Relaxed structures: I-42d CaGeN2(100) on Cm AlGa3N4(010) [wurtzite (11-20)]

3 cells of CaGeN2(100) on 2 of AlGa3N4(010), with [010] along [001]; the film is strained by +0.7% and −3.1% in the plane and +0.9% along its normal. The learned potential PET-MAD placed the film on the substrate, for up to three pairs of terminations. DFT then relaxed up to 6 Å on each side of the interface, with the rest of the substrate held and the rest of the film rigid, and the same atoms of each slab alone.

The strained slab of I-42d CaGeN2(100) alone (42 Ca, 42 Ge and 84 N atoms), relaxed in r2SCAN+rVV10:
168
Lattice="5.4754 0 0 0.0019 20.5485 0 0 0 33.6" pbc="T T F"
Ca 1.331 1.441 7.112
Ca 1.341 8.287 7.1
Ca 1.349 15.133 7.071
N 3.658 1.69 7.178
N 3.668 8.541 7.177
N 3.674 15.391 7.173
N 0.98 6.131 7.338
N 0.985 12.982 7.334
N 0.974 19.83 7.338
Ca 4.258 6.546 8.416
Ca 4.268 13.401 8.42
Ca 4.252 20.242 8.411
Ge 3.876 2.751 8.541
Ge 3.881 9.603 8.54
Ge 3.879 16.452 8.539
Ge 1.502 5.198 8.695
Ge 1.508 12.052 8.692
Ge 1.498 18.896 8.692
N 2.961 4.202 9.145
N 2.965 11.054 9.143
N 2.961 17.903 9.139
N 5.068 2.295 9.819
N 5.067 9.147 9.824
N 5.062 16 9.826
N 0.563 5.367 10.213
N 0.565 12.218 10.209
N 0.565 19.063 10.214
N 2.862 0.463 10.299
N 2.863 7.313 10.299
N 2.865 14.16 10.3
Ca 1.395 3.002 11.085
Ca 1.397 9.853 11.084
Ca 1.396 16.701 11.083
Ge 4.203 1.364 11.232
Ge 4.203 8.214 11.233
Ge 4.202 15.063 11.234
Ca 4.151 4.679 11.285
Ge 1.502 6.538 11.316
Ca 4.154 11.529 11.283
Ge 1.504 13.387 11.315
Ca 4.152 18.375 11.283
Ge 1.504 20.237 11.316
N 0.174 0.669 12.162
N 0.174 7.517 12.163
N 0.175 14.366 12.162
N 3.317 2.36 12.537
N 3.316 9.209 12.538
N 3.316 16.058 12.54
N 2.48 5.808 12.702
N 2.481 12.656 12.701
N 2.482 19.506 12.701
N 0.201 3.966 13.036
N 0.202 10.816 13.036
N 0.202 17.665 13.036
Ca 1.569 1.396 13.973
Ge 4.308 3.108 13.973
Ge 1.57 4.821 13.972
Ca 4.308 6.533 13.973
Ca 1.57 8.246 13.973
Ge 4.309 9.958 13.973
Ge 1.571 11.671 13.972
Ca 4.309 13.383 13.973
Ca 1.57 15.095 13.973
Ge 4.309 16.808 13.973
Ge 1.571 18.52 13.972
Ca 4.31 20.232 13.973
N 2.939 3.966 14.909
N 2.94 10.816 14.909
N 2.94 17.665 14.909
N 5.245 2.254 15.343
N 0.634 5.679 15.342
N 5.246 9.103 15.343
N 0.635 12.528 15.342
N 5.246 15.953 15.343
N 0.636 19.378 15.342
N 2.938 0.541 15.777
N 2.939 7.391 15.777
N 2.94 14.24 15.777
Ge 4.308 1.397 16.713
Ca 1.57 3.108 16.713
Ca 4.307 4.821 16.714
Ge 1.571 6.533 16.714
Ge 4.308 8.246 16.713
Ca 1.571 9.958 16.713
Ca 4.308 11.67 16.714
Ge 1.571 13.383 16.714
Ge 4.309 15.095 16.713
Ca 1.572 16.807 16.713
Ca 4.308 18.52 16.714
Ge 1.572 20.232 16.714
N 0.201 0.541 17.65
N 0.202 7.391 17.65
N 0.202 14.24 17.65
N 3.372 2.254 18.083
N 2.507 5.679 18.084
N 3.373 9.103 18.083
N 2.508 12.528 18.084
N 3.373 15.953 18.083
N 2.509 19.378 18.084
N 0.201 3.966 18.518
N 0.202 10.816 18.518
N 0.202 17.665 18.518
Ca 1.569 1.396 19.455
Ge 4.308 3.108 19.455
Ge 1.57 4.821 19.454
Ca 4.308 6.533 19.454
Ca 1.57 8.246 19.455
Ge 4.309 9.958 19.455
Ge 1.571 11.671 19.454
Ca 4.309 13.383 19.454
Ca 1.57 15.095 19.455
Ge 4.309 16.808 19.455
Ge 1.571 18.52 19.454
Ca 4.31 20.232 19.454
N 2.939 3.966 20.391
N 2.94 10.816 20.391
N 2.94 17.665 20.391
N 5.22 2.162 20.773
N 5.22 9.012 20.773
N 5.221 15.861 20.773
N 0.612 5.588 20.9
N 0.613 12.438 20.9
N 0.614 19.288 20.9
N 2.897 0.492 21.269
N 2.897 7.342 21.269
N 2.898 14.191 21.269
Ca 1.446 3.24 22.076
Ca 1.447 10.09 22.076
Ca 1.448 16.939 22.076
Ge 4.247 1.403 22.163
Ca 4.197 4.826 22.246
Ge 1.518 6.541 22.236
Ge 4.248 8.253 22.163
Ca 4.197 11.676 22.246
Ge 1.519 13.39 22.236
Ge 4.249 15.102 22.163
Ca 4.198 18.525 22.246
Ge 1.52 20.24 22.236
N 0.137 0.583 23.182
N 0.137 7.433 23.182
N 0.138 14.282 23.182
N 3.328 2.517 23.346
N 3.329 9.366 23.346
N 3.329 16.215 23.346
N 2.513 5.744 23.621
N 2.513 12.594 23.621
N 2.514 19.443 23.621
N 0.14 4.06 24.113
N 0.141 10.909 24.113
N 0.142 17.759 24.113
Ca 1.619 1.626 24.823
Ca 1.62 8.475 24.823
Ca 1.62 15.325 24.823
Ge 4.324 2.921 24.91
Ge 1.724 4.676 24.921
Ge 4.325 9.771 24.91
Ge 1.725 11.525 24.921
Ge 4.325 16.62 24.91
Ge 1.725 18.375 24.921
Ca 4.492 6.343 25.143
Ca 4.492 13.192 25.143
Ca 4.493 20.042 25.143
N 1.319 6.422 26.235
N 1.32 13.271 26.235
N 1.321 20.121 26.235
N 2.4 0.035 26.482
N 2.401 6.884 26.482
N 2.402 13.734 26.482
